Relaxed structures: Cr(110) on CaO(110) (rock salt structure)

The metal film is strained to fit the substrate, and the learned potential PET-MAD placed it. DFT then relaxed the substrate's upper half and the film's two nearest planes, with the rest of the film rigid.

The interface (15 Ca, 32 Cr and 15 O atoms), relaxed in r2SCAN+rVV10:
62
Lattice="3.3798 4.7797 0 -6.7596 4.7797 0 0 0 25.8311" pbc="T T F"
Ca -1.693 2.391 5.5
Ca 1.687 2.391 5.5
O -5.069 4.779 5.531
O -1.689 4.779 5.531
O 1.691 4.779 5.531
Ca -1.693 7.17 5.5
O -3.38 2.39 7.043
O -0.001 2.39 7.043
Ca -3.379 4.778 7.042
Ca 0.001 4.778 7.042
O -3.381 7.17 7.043
Ca -3.379 9.558 7.042
Ca -1.69 2.39 8.796
Ca 1.69 2.39 8.796
O -5.07 4.78 8.796
O -1.69 4.78 8.796
O 1.69 4.78 8.796
Ca -1.69 7.17 8.796
O -3.364 2.39 10.45
O -3.38 7.171 10.436
Ca -0.005 0.003 10.5
O -0.014 2.391 10.45
Ca -3.373 4.777 10.5
Ca 0 4.781 10.493
Ca -5.062 7.158 12.024
Ca -1.696 7.18 12.022
Ca -1.69 2.392 12.068
O -5.068 4.78 12.064
O -1.588 4.785 12.272
O 1.588 4.775 12.283
Cr 0.02 4.783 13.93
Cr -5.053 4.778 14.073
Cr 2.52 4.718 14.205
Cr -2.485 4.839 14.201
Cr -3.362 7.168 14.598
Cr -1.669 2.392 14.745
Cr 0.818 2.351 14.657
Cr -0.78 7.205 14.652
Cr 0.039 1.149 16.597
Cr -3.382 3.629 16.596
Cr -0.834 3.618 16.61
Cr 1.699 3.608 16.572
Cr -4.192 5.946 16.576
Cr 0.871 5.942 16.61
Cr -1.661 5.95 16.57
Cr -2.53 8.39 16.575
Cr -1.671 2.389 18.688
Cr 0.864 2.389 18.688
Cr -5.051 4.779 18.688
Cr -2.516 4.779 18.688
Cr 0.019 4.779 18.688
Cr 2.554 4.779 18.688
Cr -3.361 7.169 18.688
Cr -0.826 7.169 18.688
Cr 0.019 1.194 20.77
Cr -3.361 3.584 20.77
Cr -0.826 3.584 20.77
Cr 1.709 3.584 20.77
Cr -4.206 5.974 20.77
Cr -1.671 5.974 20.77
Cr 0.864 5.974 20.77
Cr -2.516 8.364 20.77

The substrate's slab alone (15 Ca and 15 O atoms), relaxed in r2SCAN+rVV10:
30
Lattice="3.3798 4.7797 0 -6.7596 4.7797 0 0 0 25.8311" pbc="T T F"
Ca -1.693 2.391 5.5
Ca 1.687 2.391 5.5
O -5.069 4.779 5.531
O -1.689 4.779 5.531
O 1.691 4.779 5.531
Ca -1.693 7.17 5.5
O -3.38 2.39 7.043
O -0.001 2.39 7.043
Ca -3.379 4.778 7.042
Ca 0.001 4.778 7.042
O -3.381 7.17 7.043
Ca -3.379 9.558 7.042
Ca -1.69 2.39 8.796
Ca 1.69 2.39 8.796
O -5.07 4.78 8.796
O -1.69 4.78 8.796
O 1.69 4.78 8.796
Ca -1.69 7.17 8.796
O -3.381 2.39 10.554
O -0.001 2.39 10.554
Ca -6.758 4.78 10.551
Ca -3.378 4.78 10.551
Ca 0.002 4.78 10.551
O -3.381 7.17 10.554
Ca -1.691 2.395 12.093
Ca 1.689 2.395 12.093
O -5.071 4.771 12.06
O -1.691 4.771 12.06
O 1.689 4.771 12.06
Ca -1.691 7.175 12.093

The strained film alone (32 Cr atoms), relaxed in r2SCAN+rVV10:
32
Lattice="3.3798 4.7797 0 -6.7596 4.7797 0 0 0 25.8311" pbc="T T F"
Cr -0.745 0.73 14.256
Cr -4.124 3.12 14.256
Cr -1.589 3.12 14.256
Cr 0.945 3.119 14.256
Cr -4.969 5.509 14.256
Cr -2.434 5.509 14.256
Cr 0.1 5.509 14.256
Cr -3.279 7.899 14.256
Cr -2.434 1.924 16.346
Cr 0.101 1.924 16.346
Cr -5.814 4.314 16.346
Cr -3.279 4.314 16.346
Cr -0.744 4.314 16.346
Cr 1.79 4.314 16.346
Cr -4.124 6.704 16.346
Cr -1.589 6.704 16.346
Cr -0.744 0.729 18.439
Cr -4.124 3.119 18.439
Cr -1.589 3.119 18.439
Cr 0.946 3.119 18.439
Cr -4.969 5.509 18.439
Cr -2.434 5.509 18.439
Cr 0.1 5.509 18.439
Cr -3.279 7.899 18.439
Cr -2.434 1.924 20.521
Cr 0.1 1.924 20.521
Cr -5.814 4.314 20.521
Cr -3.279 4.314 20.521
Cr -0.744 4.314 20.521
Cr 1.79 4.314 20.521
Cr -4.124 6.704 20.521
Cr -1.589 6.704 20.521
